Relaxed structures: Fm-3m ThN(111) on P63/mmc Mg(0001)

3 cells of ThN(111) on 4 of Mg(0001), with [11-2] along [11-20]; the film is strained by −0.6% and −0.6% in the plane and +0.6% along its normal. The learned potential PET-MAD placed the film on the substrate, for up to three pairs of terminations. DFT then relaxed up to 6 Å on each side of the interface, with the rest of the substrate held and the rest of the film rigid, and the same atoms of each slab alone.

The interface (20 Mg, 12 N and 12 Th atoms), relaxed in r2SCAN+rVV10:
44
Lattice="6.2835 0 0 -3.1418 5.4417 0 0 0 38.4" pbc="T T F"
Mg 1.571 0.907 7.62
Mg 4.713 0.907 7.62
Mg 0 3.628 7.62
Mg 3.142 3.628 7.62
Mg 0.001 1.813 10.237
Mg 3.143 1.813 10.237
Mg -1.57 4.534 10.237
Mg 1.572 4.534 10.237
Mg 1.571 0.907 12.834
Mg 4.713 0.907 12.834
Mg 0 3.628 12.834
Mg 3.142 3.628 12.834
Mg 0.037 1.841 15.422
Mg 3.134 1.804 15.396
Mg -1.608 4.514 15.44
Mg 1.536 4.566 15.402
Mg 4.825 1.036 17.951
Mg 2.925 3.569 17.955
Mg 1.61 0.776 18.081
Mg -0.067 3.678 18.096
Th 3.952 0.26 21.011
Th 0.829 2.115 21.037
Th -2.261 3.925 21.021
N 5.012 2.079 22.443
N 1.888 3.914 22.441
N 1.884 0.295 22.455
Th 6.068 0.279 23.944
Th 2.927 2.097 23.945
Th -0.218 3.908 23.949
N 3.977 0.281 25.489
N 0.83 2.1 25.496
N 3.975 3.908 25.499
Th 1.877 0.281 26.959
Th 5.019 2.095 26.959
Th 1.877 3.909 26.959
N 6.074 0.283 28.221
N 2.932 2.097 28.221
N -0.21 3.911 28.221
Th 3.966 0.285 30.093
Th 0.824 2.099 30.093
Th 3.966 3.912 30.093
N 1.868 0.283 30.878
N 5.01 2.096 30.878
N 1.868 3.91 30.878

The strained slab of Fm-3m ThN(111) alone (12 N and 12 Th atoms), relaxed in r2SCAN+rVV10:
24
Lattice="6.2835 0 0 -3.1418 5.4417 0 0 0 23.04" pbc="T T F"
Th 3.96 0.303 6.587
Th 0.818 2.117 6.587
Th 3.96 3.931 6.587
N 1.861 0.295 7.975
N 5.002 2.109 7.975
N 1.861 3.923 7.975
Th 6.05 0.297 9.472
Th 2.908 2.111 9.472
Th -0.233 3.924 9.472
N 3.958 0.298 11.021
N 0.816 2.112 11.021
N 3.958 3.926 11.021
Th 1.86 0.295 12.487
Th 5.002 2.109 12.487
Th 1.86 3.923 12.487
N 6.057 0.297 13.748
N 2.915 2.111 13.748
N -0.227 3.925 13.748
Th 3.948 0.299 15.62
Th 0.807 2.113 15.62
Th 3.948 3.927 15.62
N 1.851 0.297 16.405
N 4.993 2.111 16.405
N 1.851 3.925 16.405

The interface (20 Mg, 12 N and 12 Th atoms), relaxed in r2SCAN+rVV10:
44
Lattice="6.2835 0 0 -3.1418 5.4417 0 0 0 35.84" pbc="T T F"
Mg 1.571 0.907 6.872
Mg 4.713 0.907 6.872
Mg 0 3.628 6.872
Mg 3.142 3.628 6.872
Mg 0.001 1.813 9.489
Mg 3.143 1.813 9.489
Mg -1.57 4.534 9.489
Mg 1.572 4.534 9.489
Mg 1.571 0.907 12.086
Mg 4.713 0.907 12.086
Mg 0 3.628 12.086
Mg 3.142 3.628 12.086
Mg -1.578 4.537 14.622
Mg 0.018 1.721 14.664
Mg 3.207 1.888 14.671
Mg 1.471 4.566 14.668
Mg 1.85 0.888 17.079
Mg -0.163 3.391 17.078
Mg 3.017 3.88 17.079
Mg 4.705 0.903 17.717
N 2.749 0.896 18.96
N -0.608 2.595 18.952
N 2.542 4.652 18.957
Th 0.539 0.9 20.22
Th 3.642 2.735 20.221
Th 0.502 4.505 20.22
N 4.704 0.9 21.645
N 1.562 2.715 21.682
N -1.579 4.529 21.678
Th 2.611 0.899 23.239
Th -0.538 2.709 23.238
Th 2.606 4.53 23.238
N 0.515 0.9 24.725
N 3.656 2.714 24.725
N 0.515 4.528 24.725
Th 4.7 0.9 26.217
Th 1.558 2.714 26.217
Th -1.583 4.527 26.217
N 2.613 0.902 27.7
N -0.529 2.716 27.7
N 2.613 4.53 27.7
Th 0.514 0.906 29.081
Th 3.656 2.72 29.081
Th 0.514 4.534 29.081

The strained slab of Fm-3m ThN(111) alone (12 N and 12 Th atoms), relaxed in r2SCAN+rVV10:
24
Lattice="6.2835 0 0 -3.1418 5.4417 0 0 0 23.04" pbc="T T F"
N 2.615 0.904 6.605
N -0.527 2.717 6.605
N 2.615 4.531 6.604
Th 0.521 0.904 7.336
Th 3.662 2.717 7.336
Th 0.521 4.531 7.336
N 4.711 0.905 9.242
N 1.569 2.719 9.242
N -1.573 4.533 9.242
Th 2.615 0.903 10.544
Th -0.527 2.717 10.544
Th 2.615 4.531 10.544
N 0.52 0.902 12.041
N 3.662 2.716 12.041
N 0.52 4.53 12.041
Th 4.706 0.902 13.534
Th 1.564 2.716 13.534
Th -1.578 4.53 13.534
N 2.619 0.905 15.016
N -0.523 2.719 15.016
N 2.619 4.532 15.016
Th 0.52 0.909 16.397
Th 3.662 2.723 16.397
Th 0.52 4.536 16.397
